Relaxed structures from a DFT study of a Si dangling bond (backed by three Si, a model of the Pb1 centre) near the interface of SiO2 on Si(001) (model 3)

They can include metastable forms and reference structures, such as a clean host or a free molecule. Learned potentials proposed many of the starting structures, and made any amorphous part.

A periodic cell (H5O69Si133, charge -1), relaxed in r2SCAN:
207
Lattice="10.8886 0 0 0 10.8886 0 0.5359 0.1607 30.0152" pbc="T T T"
O 2.819 8.176 0.141
O 8.325 2.69 0.237
Si 4.408 4.092 0.626
Si 1.665 7.084 0.601
Si 3.938 9.298 0.621
Si 1.294 1.271 0.71
Si 9.149 9.085 0.739
Si 7.253 1.548 0.766
Si 9.44 3.758 0.829
Si 7.46 7.363 0.762
Si 2.827 5.394 1.842
Si 5.584 8.194 1.938
Si 2.837 0.019 1.964
Si 8.331 5.504 1.964
Si 0.1 8.192 1.965
Si 5.682 2.757 2.051
Si 8.305 10.829 2.09
Si 0.051 2.601 2.171
Si 4.234 1.371 3.326
Si 1.497 4.071 3.317
Si 4.229 6.747 3.259
Si 1.464 9.553 3.345
Si 6.991 4.149 3.397
Si 9.723 6.776 3.375
Si 6.848 9.551 3.406
Si 9.636 1.25 3.514
Si 2.861 8.138 4.635
Si 2.863 2.724 4.692
Si 0.173 5.418 4.735
Si 5.566 5.455 4.722
Si 8.287 8.154 4.691
Si 5.54 0.026 4.763
Si 8.3 2.722 4.758
Si 0.151 10.834 4.815
Si 1.509 1.363 6.093
Si 6.922 1.378 6.111
Si 4.216 4.081 6.077
Si 9.692 4.059 6.098
Si 1.529 6.801 6.067
Si 6.938 6.809 6.083
Si 4.183 9.503 6.064
Si 9.638 9.482 6.112
Si 8.31 5.425 7.424
Si 0.139 8.131 7.438
Si 5.568 8.171 7.44
Si 2.845 10.87 7.441
Si 0.147 2.704 7.473
Si 5.569 2.734 7.457
Si 2.87 5.445 7.452
Si 8.294 10.886 7.456
Si 9.657 1.348 8.838
Si 4.204 1.359 8.787
Si 1.513 4.072 8.816
Si 6.955 4.081 8.808
Si 4.228 6.806 8.829
Si 9.675 6.768 8.792
Si 1.479 9.512 8.804
Si 6.918 9.536 8.814
Si 8.297 8.135 10.12
Si 2.88 2.715 10.176
Si 8.291 2.721 10.2
Si 5.61 5.439 10.174
Si 11.03 5.416 10.167
Si 2.846 8.174 10.18
Si 5.549 10.918 10.159
Si 11.023 10.862 10.185
Si 1.516 1.348 11.525
Si 4.264 4.075 11.539
Si 1.508 6.766 11.529
Si 6.971 6.799 11.539
Si 9.63 9.473 11.497
Si 4.194 9.577 11.532
Si 6.874 1.383 11.554
Si 9.678 4.078 11.555
Si 5.585 8.206 12.821
Si 8.219 10.824 12.801
Si 11.056 2.696 12.872
Si 2.917 5.43 12.885
Si 8.327 5.444 12.938
Si 10.966 8.079 12.853
Si 5.571 2.764 13.006
Si 2.854 10.922 12.956
Si 9.57 1.312 14.064
Si 1.433 9.444 14.147
Si 1.552 4.061 14.226
Si 4.285 6.87 14.204
Si 6.895 9.512 14.256
Si 4.189 1.411 14.403
Si 6.998 4.125 14.368
Si 9.689 6.762 14.354
Si 10.88 10.781 15.391
Si 2.811 8.152 15.515
Si 8.471 2.715 15.575
Si 11.063 5.3 15.624
Si 8.278 8.18 15.645
Si 5.77 5.73 15.653
Si 5.596 10.904 15.671
Si 2.999 2.975 15.777
O 0.998 0.978 16.083
Si 7.29 1.177 16.902
Si 4.205 4.617 16.873
Si 1.761 6.532 16.866
Si 4.016 9.613 16.869
Si 9.408 9.765 16.909
Si 9.958 3.795 17.041
Si 0.687 2.122 17.221
O 2.237 2.68 17.249
Si 6.928 7.103 17.255
O 3.015 5.62 17.422
O 8.337 10.903 17.435
H 3.101 10.544 17.592
O 6.729 1.988 18.213
O 4.999 4.012 18.164
O 1.069 7.212 18.183
O 9.987 9.004 18.248
Si 5.386 8.515 18.369
O 11.166 1.197 18.517
Si 6.294 3.387 18.892
Si 10.625 7.68 18.949
O 7.53 4.433 18.981
O 9.566 6.452 18.996
Si 8.003 5.989 19.129
O 5.986 9.792 19.247
O 4.766 7.495 19.517
Si 10.883 1.227 20.093
O 5.812 3.073 20.392
O 11.073 8.125 20.446
O 9.296 1.15 20.483
O 0.621 2.589 20.671
O 7.717 6.321 20.723
Si 5.644 10.364 20.726
O 0.681 10.781 20.739
O 4.641 0.741 20.781
O 3.222 2.909 21.029
Si 4.557 7.632 21.118
Si 4.689 2.296 21.236
O 1.577 4.941 21.385
Si 10.938 9.435 21.379
O 7.022 10.858 21.39
O 3.029 7.238 21.47
O 4.923 9.157 21.548
Si 8.586 0.223 21.613
Si 1.744 3.318 21.554
O 9.352 9.686 21.642
O 5.496 6.631 21.968
Si 7 6.078 22.152
Si 2.316 6.05 22.297
O 6.979 4.516 22.619
O 5.187 2.486 22.774
O 0.789 9.168 22.789
O 8.748 0.94 23.05
O 1.472 2.824 23.07
O 3.453 5.223 23.105
O 1.33 6.677 23.411
O 7.68 6.924 23.365
Si 6.193 3.468 23.582
H 1.953 3.23 23.798
Si 0.652 8.043 23.934
O 10.001 7.727 24.222
O 7.198 2.536 24.442
Si 8.088 1.185 24.491
O 5.335 4.341 24.649
Si 3.915 5.098 24.634
Si 8.572 7.189 24.683
O 7.186 10.776 24.916
O 2.748 4.188 25.31
O 4.042 6.553 25.317
O 1.329 8.567 25.292
O 9.31 1.415 25.528
O 8.738 5.791 25.506
O 7.95 8.332 25.664
O 5.434 8.809 25.722
H 2.808 10.556 25.815
Si 6.884 9.529 25.914
O 0.757 2.668 26.159
Si 4.536 7.637 26.413
Si 2.129 9.405 26.417
Si 10.153 2.215 26.641
Si 2.037 3.545 26.608
O 9.357 3.592 26.987
Si 8.974 5.173 26.982
O 3.239 8.378 27.047
O 3.122 2.593 27.332
O 5.298 4.125 27.41
O 6.935 10.154 27.418
O 5.388 6.809 27.527
O 1.096 9.948 27.542
O 1.634 4.761 27.585
O 5.378 1.418 27.727
O 10.186 6.011 27.69
O 7.603 5.352 27.814
O 10.351 1.174 27.876
Si 4.575 2.792 28.006
Si 6.02 5.423 28.09
Si 6.158 0.204 28.484
Si 0.581 5.508 28.554
Si 11.027 10.752 28.569
O 9.923 9.724 29.175
O 1.379 6.708 29.285
H 7.708 7.287 29.344
O 5.101 10.167 29.292
O 7.216 0.907 29.475
O 4.427 3.086 29.593
O 10.913 4.427 29.608
H 2.352 2.375 29.734
O 5.769 5.333 29.695
O 0.966 0.323 29.875

A periodic cell (H5O69Si133, net moment 1 μB), relaxed in r2SCAN:
207
Lattice="10.8886 0 0 0 10.8886 0 0.5359 0.1607 30.0152" pbc="T T T"
O 2.808 8.18 0.146
O 8.314 2.694 0.238
Si 4.397 4.091 0.628
Si 1.654 7.087 0.598
Si 3.928 9.302 0.62
Si 1.284 1.273 0.711
Si 9.137 9.087 0.74
Si 7.245 1.55 0.766
Si 9.429 3.764 0.823
Si 7.448 7.367 0.762
Si 2.816 5.398 1.841
Si 5.573 8.198 1.937
Si 2.829 0.023 1.966
Si 8.32 5.508 1.962
Si 0.088 8.195 1.964
Si 5.672 2.757 2.052
Si 8.296 10.833 2.091
Si 0.04 2.608 2.168
Si 4.223 1.375 3.327
Si 1.484 4.077 3.317
Si 4.216 6.752 3.257
Si 1.452 9.557 3.342
Si 6.979 4.154 3.393
Si 9.71 6.779 3.373
Si 6.836 9.555 3.405
Si 9.625 1.257 3.513
Si 2.848 8.143 4.632
Si 2.85 2.729 4.69
Si 0.159 5.424 4.734
Si 5.553 5.46 4.718
Si 8.275 8.157 4.687
Si 5.527 0.031 4.763
Si 8.287 2.729 4.755
Si 0.14 10.838 4.812
Si 1.496 1.368 6.09
Si 6.91 1.384 6.108
Si 4.204 4.087 6.073
Si 9.675 4.067 6.096
Si 1.515 6.806 6.064
Si 6.924 6.814 6.079
Si 4.169 9.508 6.061
Si 9.625 9.487 6.107
Si 8.292 5.433 7.426
Si 2.857 5.45 7.446
Si 11.013 8.137 7.434
Si 5.553 8.177 7.435
Si 2.832 10.876 7.438
Si 8.28 10.89 7.45
Si 5.556 2.74 7.453
Si 11.021 2.71 7.465
Si 4.191 1.366 8.782
Si 9.643 1.354 8.829
Si 1.498 4.076 8.806
Si 6.936 4.086 8.81
Si 4.213 6.813 8.823
Si 9.661 6.776 8.791
Si 1.464 9.518 8.8
Si 6.904 9.542 8.806
Si 8.281 8.144 10.115
Si 2.861 2.72 10.167
Si 8.279 2.724 10.194
Si 5.587 5.446 10.174
Si 11.018 5.42 10.159
Si 2.832 8.179 10.175
Si 5.537 10.924 10.152
Si 11.009 10.872 10.178
Si 1.505 1.351 11.521
Si 6.861 1.39 11.547
Si 4.231 4.081 11.536
Si 9.669 4.08 11.546
Si 1.491 6.771 11.521
Si 6.956 6.806 11.529
Si 9.614 9.489 11.489
Si 4.18 9.584 11.523
Si 10.955 8.095 12.835
Si 5.571 8.213 12.809
Si 8.2 10.832 12.804
Si 11.046 2.703 12.87
Si 2.894 5.444 12.894
Si 8.316 5.447 12.919
Si 5.543 2.765 12.988
Si 2.843 10.924 12.952
Si 9.583 1.299 14.068
Si 1.426 9.442 14.142
Si 1.547 4.048 14.243
Si 4.274 6.884 14.199
Si 6.954 4.15 14.334
Si 9.657 6.793 14.325
Si 6.878 9.512 14.252
Si 4.183 1.409 14.399
Si 10.875 10.758 15.402
Si 8.357 2.67 15.527
Si 2.815 8.169 15.519
Si 11.09 5.404 15.6
Si 5.758 5.749 15.643
Si 8.256 8.184 15.641
Si 5.575 10.891 15.67
Si 3.018 2.973 15.788
O 1.013 0.935 16.109
Si 10.052 3.683 16.756
Si 7.258 1.13 16.922
Si 4.223 4.622 16.876
Si 1.799 6.561 16.898
Si 4.01 9.615 16.892
Si 9.399 9.741 16.912
Si 0.759 2.049 17.266
O 2.275 2.649 17.275
Si 6.921 7.101 17.255
O 3.024 5.61 17.436
O 8.342 10.893 17.439
H 3.1 10.547 17.619
O 5.05 4.024 18.148
O 6.728 1.959 18.226
O 1.091 7.218 18.209
O 9.974 8.967 18.243
Si 5.391 8.517 18.383
O 11.154 1.205 18.555
Si 6.338 3.385 18.879
O 7.63 4.387 18.872
O 9.59 6.388 18.935
Si 10.621 7.653 18.954
Si 8.015 5.965 19.109
O 6.005 9.797 19.24
O 4.772 7.498 19.524
Si 10.907 1.211 20.147
O 5.87 3.123 20.389
O 9.321 1.156 20.523
O 11.03 8.089 20.457
O 4.683 0.783 20.737
O 0.678 2.57 20.687
O 7.723 6.261 20.696
Si 5.657 10.384 20.718
O 0.69 10.74 20.738
O 3.274 2.949 20.998
Si 4.567 7.649 21.13
Si 4.737 2.33 21.221
O 1.595 4.936 21.409
Si 10.93 9.405 21.395
O 7.035 10.863 21.387
O 3.044 7.238 21.48
O 4.91 9.188 21.53
Si 8.593 0.221 21.642
Si 1.8 3.318 21.568
O 9.35 9.679 21.654
O 5.534 6.67 21.968
Si 7.024 6.08 22.155
Si 2.339 6.049 22.32
O 6.988 4.529 22.638
O 5.221 2.495 22.762
O 0.793 9.141 22.791
O 8.755 0.931 23.076
O 1.559 2.788 23.072
O 3.488 5.227 23.111
O 7.742 6.936 23.331
O 1.357 6.671 23.435
Si 6.209 3.473 23.601
H 2.005 3.208 23.816
Si 0.676 8.037 23.962
O 10.033 7.715 24.27
Si 8.089 1.18 24.517
O 7.213 2.54 24.453
O 5.341 4.331 24.667
Si 3.924 5.094 24.652
Si 8.587 7.188 24.689
O 7.174 10.779 24.924
O 2.745 4.183 25.307
O 4.044 6.546 25.335
O 1.37 8.592 25.293
O 8.714 5.784 25.506
O 9.311 1.401 25.551
O 7.945 8.335 25.649
O 5.43 8.803 25.725
Si 6.878 9.526 25.919
H 2.839 10.573 25.867
O 0.755 2.667 26.157
Si 4.539 7.635 26.43
Si 2.149 9.415 26.444
Si 2.034 3.544 26.61
Si 10.156 2.214 26.654
O 9.356 3.59 26.988
Si 8.968 5.169 26.984
O 3.246 8.373 27.071
O 3.121 2.593 27.331
O 5.295 4.128 27.418
O 6.931 10.148 27.423
O 5.4 6.809 27.538
O 1.633 4.761 27.585
O 1.096 9.944 27.558
O 5.379 1.42 27.729
O 10.186 6.013 27.676
O 7.606 5.344 27.829
O 10.362 1.181 27.894
Si 4.573 2.792 28.009
Si 6.023 5.42 28.1
Si 6.153 0.203 28.485
Si 0.576 5.511 28.547
Si 11.025 10.749 28.58
O 9.912 9.726 29.178
O 1.371 6.711 29.283
H 7.696 7.292 29.343
O 5.091 10.17 29.293
O 7.211 0.903 29.48
O 4.418 3.084 29.597
O 10.9 4.433 29.603
H 2.336 2.37 29.725
O 5.765 5.332 29.706
O 0.957 0.31 29.896

A periodic cell (H5O69Si133, charge +1), relaxed in r2SCAN:
207
Lattice="10.8886 0 0 0 10.8886 0 0.5359 0.1607 30.0152" pbc="T T T"
O 8.307 2.695 0.242
O 2.803 8.181 0.152
Si 4.394 4.088 0.628
Si 1.649 7.087 0.598
Si 3.923 9.304 0.621
Si 1.281 1.271 0.71
Si 9.13 9.088 0.74
Si 7.24 1.549 0.766
Si 9.425 3.764 0.82
Si 7.443 7.366 0.761
Si 2.812 5.398 1.841
Si 5.569 8.199 1.937
Si 2.825 0.025 1.967
Si 8.314 5.508 1.96
Si 0.082 8.195 1.963
Si 5.666 2.755 2.054
Si 8.291 10.833 2.094
Si 10.924 2.607 2.166
Si 4.217 1.375 3.328
Si 1.477 4.077 3.315
Si 4.21 6.753 3.255
Si 1.445 9.559 3.339
Si 6.972 4.155 3.391
Si 9.702 6.781 3.37
Si 6.829 9.557 3.406
Si 9.62 1.259 3.513
Si 2.84 8.145 4.629
Si 2.844 2.73 4.688
Si 0.149 5.424 4.731
Si 5.546 5.461 4.716
Si 8.267 8.158 4.686
Si 5.52 0.032 4.763
Si 8.28 2.731 4.753
Si 0.134 10.838 4.811
Si 1.489 1.369 6.087
Si 6.903 1.387 6.105
Si 4.196 4.088 6.07
Si 9.662 4.072 6.095
Si 1.506 6.808 6.058
Si 6.915 6.816 6.078
Si 4.159 9.509 6.059
Si 9.616 9.488 6.104
Si 8.277 5.436 7.43
Si 2.848 5.452 7.441
Si 11.004 8.136 7.43
Si 5.543 8.178 7.432
Si 2.823 10.877 7.438
Si 8.271 10.892 7.445
Si 5.548 2.742 7.451
Si 11.01 2.712 7.457
Si 4.186 1.367 8.779
Si 9.634 1.357 8.821
Si 1.488 4.077 8.797
Si 6.918 4.088 8.817
Si 4.202 6.814 8.818
Si 9.65 6.78 8.791
Si 1.454 9.515 8.796
Si 6.894 9.544 8.801
Si 8.268 8.15 10.114
Si 2.849 2.721 10.159
Si 8.269 2.722 10.189
Si 5.562 5.45 10.182
Si 11.01 5.418 10.151
Si 2.824 8.179 10.172
Si 5.529 10.923 10.15
Si 10.998 10.875 10.167
Si 1.504 1.342 11.509
Si 6.85 1.395 11.544
Si 4.194 4.08 11.546
Si 9.66 4.081 11.537
Si 1.474 6.772 11.514
Si 6.943 6.809 11.523
Si 9.603 9.506 11.484
Si 4.173 9.582 11.519
Si 10.945 8.108 12.816
Si 5.561 8.212 12.806
Si 8.181 10.837 12.813
Si 11.041 2.694 12.853
Si 8.307 5.445 12.903
Si 2.861 5.457 12.917
Si 5.52 2.765 12.978
Si 2.837 10.92 12.951
Si 9.616 1.278 14.07
Si 1.428 9.427 14.135
Si 4.27 6.884 14.207
Si 1.53 4.001 14.272
Si 6.927 4.163 14.307
Si 9.631 6.817 14.294
Si 6.866 9.505 14.254
Si 4.181 1.402 14.397
Si 10.885 10.725 15.414
Si 8.295 2.654 15.497
Si 2.828 8.182 15.53
Si 11.092 5.492 15.595
Si 5.76 5.754 15.645
Si 8.241 8.177 15.642
Si 5.568 10.883 15.673
Si 3.04 2.959 15.807
O 1.051 0.869 16.144
Si 10.16 3.595 16.434
Si 7.256 1.09 16.942
Si 4.247 4.614 16.886
Si 1.847 6.577 16.929
Si 4.017 9.618 16.919
Si 9.402 9.713 16.912
Si 0.805 2 17.272
O 2.302 2.62 17.3
Si 6.928 7.089 17.266
O 3.04 5.592 17.45
O 8.355 10.873 17.441
H 3.109 10.546 17.65
O 5.09 4.014 18.141
O 6.748 1.942 18.228
O 1.108 7.202 18.227
O 9.986 8.937 18.231
Si 5.408 8.517 18.401
O 11.072 1.28 18.558
O 7.689 4.355 18.823
Si 6.375 3.375 18.88
O 9.612 6.355 18.916
Si 10.628 7.633 18.965
Si 8.036 5.94 19.108
O 6.021 9.803 19.24
O 4.787 7.498 19.53
Si 10.898 1.234 20.171
O 5.912 3.13 20.389
O 11.02 8.08 20.461
O 9.321 1.192 20.564
O 4.696 0.802 20.713
O 0.719 2.571 20.688
O 7.73 6.221 20.685
Si 5.662 10.398 20.719
O 0.679 10.735 20.69
O 3.308 2.984 20.975
Si 4.578 7.656 21.141
Si 4.76 2.345 21.217
O 1.605 4.943 21.421
Si 10.924 9.41 21.386
O 7.037 10.881 21.389
O 3.056 7.241 21.479
O 4.91 9.202 21.522
Si 1.837 3.328 21.573
O 9.346 9.689 21.633
Si 8.592 0.232 21.665
O 5.559 6.687 21.97
Si 7.04 6.077 22.162
Si 2.346 6.061 22.331
O 6.99 4.531 22.65
O 5.235 2.498 22.756
O 0.791 9.161 22.777
O 8.759 0.915 23.105
O 1.615 2.77 23.066
O 3.497 5.242 23.121
O 7.783 6.939 23.313
O 1.36 6.696 23.432
Si 6.212 3.474 23.614
H 2.03 3.196 23.825
Si 0.686 8.065 23.963
O 10.045 7.745 24.287
Si 8.082 1.175 24.543
O 7.216 2.54 24.462
O 5.336 4.326 24.674
Si 3.921 5.094 24.666
Si 8.601 7.198 24.691
O 7.157 10.78 24.936
O 2.737 4.178 25.303
O 1.398 8.634 25.274
O 4.038 6.541 25.355
O 8.726 5.792 25.502
O 9.302 1.394 25.577
O 7.936 8.334 25.643
O 5.42 8.8 25.735
Si 6.868 9.522 25.927
H 2.863 10.598 25.908
O 0.75 2.665 26.16
Si 4.53 7.635 26.447
Si 2.158 9.435 26.456
Si 2.029 3.542 26.612
Si 10.153 2.218 26.669
O 9.354 3.597 26.992
Si 8.968 5.176 26.984
O 3.237 8.375 27.084
O 3.118 2.594 27.332
O 5.29 4.131 27.422
O 6.926 10.141 27.432
O 1.628 4.762 27.585
O 5.391 6.814 27.557
O 1.086 9.949 27.557
O 5.379 1.422 27.731
O 10.183 6.019 27.681
O 7.601 5.354 27.821
O 10.363 1.193 27.915
Si 4.569 2.793 28.01
Si 6.02 5.423 28.105
Si 6.148 0.203 28.487
Si 0.573 5.513 28.547
Si 11.021 10.752 28.586
O 9.905 9.729 29.182
O 1.369 6.71 29.286
H 7.69 7.29 29.344
O 5.083 10.174 29.296
O 7.206 0.899 29.486
O 4.411 3.082 29.6
O 10.898 4.435 29.605
H 2.329 2.366 29.72
O 5.771 5.326 29.713
O 0.956 0.3 29.906

A periodic cell (H5O69Si133, charge +1), relaxed in HSE06:
207
Lattice="10.8886 0 0 0 10.8886 0 0.5359 0.1607 30.0152" pbc="T T T"
O 2.826 8.184 0.184
O 8.319 2.706 0.278
Si 4.418 4.108 0.641
Si 1.673 7.091 0.626
Si 3.942 9.307 0.649
Si 1.301 1.272 0.728
Si 7.255 1.558 0.791
Si 7.469 7.377 0.798
Si 9.157 9.101 0.765
Si 9.438 3.772 0.85
Si 2.84 5.41 1.865
Si 2.834 0.021 1.991
Si 8.332 5.515 1.992
Si 0.102 8.2 1.984
Si 5.589 8.206 1.963
Si 5.678 2.763 2.069
Si 8.308 10.842 2.114
Si 0.054 2.609 2.182
Si 4.23 1.381 3.341
Si 1.498 4.082 3.327
Si 4.231 6.762 3.279
Si 6.984 4.16 3.41
Si 9.722 6.788 3.391
Si 1.46 9.56 3.363
Si 6.848 9.564 3.423
Si 9.638 1.266 3.53
Si 2.858 8.149 4.646
Si 2.86 2.735 4.7
Si 0.17 5.428 4.742
Si 5.563 5.466 4.733
Si 8.284 8.164 4.697
Si 5.535 0.039 4.773
Si 8.295 2.736 4.763
Si 0.149 10.843 4.825
Si 1.506 1.374 6.096
Si 6.918 1.392 6.112
Si 4.211 4.093 6.08
Si 9.679 4.077 6.1
Si 1.524 6.811 6.069
Si 6.932 6.822 6.087
Si 4.176 9.517 6.067
Si 9.631 9.493 6.113
Si 8.294 5.441 7.432
Si 2.864 5.455 7.446
Si 11.02 8.14 7.432
Si 5.559 8.184 7.435
Si 2.84 10.883 7.443
Si 8.286 10.897 7.448
Si 0.136 2.717 7.459
Si 5.564 2.747 7.453
Si 4.202 1.373 8.78
Si 9.648 1.362 8.819
Si 1.501 4.081 8.796
Si 6.933 4.094 8.815
Si 4.216 6.821 8.817
Si 9.666 6.785 8.789
Si 1.468 9.52 8.794
Si 6.909 9.551 8.801
Si 11.024 5.423 10.145
Si 8.283 8.155 10.106
Si 5.546 10.93 10.148
Si 2.862 2.725 10.152
Si 8.282 2.726 10.183
Si 5.577 5.455 10.174
Si 2.836 8.183 10.166
Si 11.012 10.88 10.16
Si 1.519 1.345 11.498
Si 6.867 1.401 11.542
Si 4.207 4.088 11.534
Si 9.671 4.086 11.524
Si 1.486 6.777 11.507
Si 6.955 6.816 11.51
Si 9.616 9.511 11.473
Si 4.184 9.588 11.506
Si 11.053 2.699 12.829
Si 10.956 8.114 12.803
Si 5.57 8.217 12.786
Si 8.2 10.839 12.805
Si 8.316 5.45 12.883
Si 2.877 5.464 12.901
Si 2.85 10.922 12.935
Si 5.53 2.772 12.963
Si 9.636 1.29 14.057
Si 1.439 9.434 14.119
Si 1.535 4.009 14.246
Si 4.281 6.894 14.191
Si 6.871 9.51 14.234
Si 6.929 4.179 14.284
Si 9.63 6.827 14.272
Si 4.19 1.406 14.376
Si 10.892 10.723 15.398
Si 8.291 2.658 15.456
Si 2.841 8.19 15.512
Si 11.104 5.51 15.558
Si 5.766 5.765 15.629
Si 8.228 8.171 15.621
Si 5.577 10.89 15.651
Si 3.043 2.964 15.775
O 1.058 0.811 16.194
Si 10.194 3.58 16.329
Si 7.267 1.1 16.913
Si 4.25 4.617 16.854
Si 1.856 6.58 16.903
Si 4.034 9.623 16.901
Si 9.393 9.708 16.869
Si 0.814 2.003 17.249
O 2.306 2.624 17.262
Si 6.927 7.093 17.26
O 3.042 5.589 17.417
O 8.364 10.88 17.399
H 3.128 10.552 17.628
O 5.099 4.011 18.098
O 6.768 1.959 18.193
O 1.104 7.195 18.193
O 9.99 8.93 18.176
Si 5.415 8.527 18.395
O 11.044 1.4 18.569
O 7.684 4.369 18.809
Si 6.378 3.382 18.852
O 9.612 6.366 18.901
Si 10.63 7.64 18.929
Si 8.04 5.947 19.103
O 6.021 9.815 19.231
O 4.8 7.514 19.527
Si 10.888 1.283 20.178
O 5.897 3.135 20.353
O 11.029 8.113 20.413
O 9.317 1.232 20.582
O 0.667 10.766 20.644
O 4.694 0.811 20.7
O 0.712 2.596 20.738
O 7.747 6.22 20.681
Si 5.665 10.412 20.708
O 3.304 2.99 20.978
Si 4.598 7.672 21.137
Si 4.759 2.354 21.199
Si 10.922 9.438 21.339
O 7.037 10.899 21.374
O 1.619 4.958 21.453
O 3.082 7.244 21.475
O 4.915 9.22 21.513
Si 1.848 3.344 21.602
O 9.344 9.705 21.581
Si 8.591 0.244 21.657
O 5.594 6.724 21.968
Si 7.064 6.092 22.162
Si 2.363 6.086 22.345
O 6.985 4.549 22.648
O 5.248 2.508 22.73
O 0.781 9.191 22.733
O 8.763 0.88 23.114
O 1.649 2.784 23.094
O 3.507 5.272 23.142
O 7.825 6.936 23.312
O 1.377 6.748 23.425
Si 6.215 3.478 23.599
H 2.049 3.222 23.851
Si 0.698 8.119 23.94
O 10.066 7.792 24.293
O 7.227 2.543 24.43
Si 8.092 1.184 24.544
O 5.332 4.304 24.671
Si 3.936 5.101 24.68
Si 8.63 7.224 24.693
O 7.165 10.804 24.97
O 1.424 8.72 25.227
O 2.742 4.205 25.323
O 4.083 6.542 25.368
O 8.774 5.829 25.517
O 9.315 1.432 25.564
O 7.943 8.356 25.633
O 5.434 8.812 25.767
Si 6.879 9.538 25.948
H 2.898 10.634 25.958
O 0.768 2.677 26.182
Si 4.541 7.642 26.463
Si 2.171 9.462 26.452
Si 2.044 3.557 26.631
Si 10.164 2.235 26.67
O 9.373 3.618 26.994
Si 8.994 5.199 26.994
O 3.228 8.373 27.065
O 3.145 2.618 27.341
O 5.329 4.136 27.439
O 6.934 10.152 27.454
O 1.637 4.762 27.614
O 5.388 6.82 27.582
O 1.084 9.951 27.55
O 10.205 6.027 27.71
O 5.388 1.432 27.769
O 7.619 5.386 27.814
O 10.361 1.191 27.9
Si 4.591 2.811 28.028
Si 6.042 5.436 28.118
Si 6.163 0.213 28.516
Si 0.589 5.517 28.578
Si 11.033 10.763 28.584
O 9.932 9.743 29.209
O 1.394 6.703 29.32
O 5.108 10.183 29.333
H 7.721 7.291 29.383
O 7.221 0.909 29.511
O 4.42 3.117 29.61
O 10.906 4.449 29.637
O 5.804 5.333 29.725
H 2.387 2.376 29.771
O 0.982 0.332 29.885
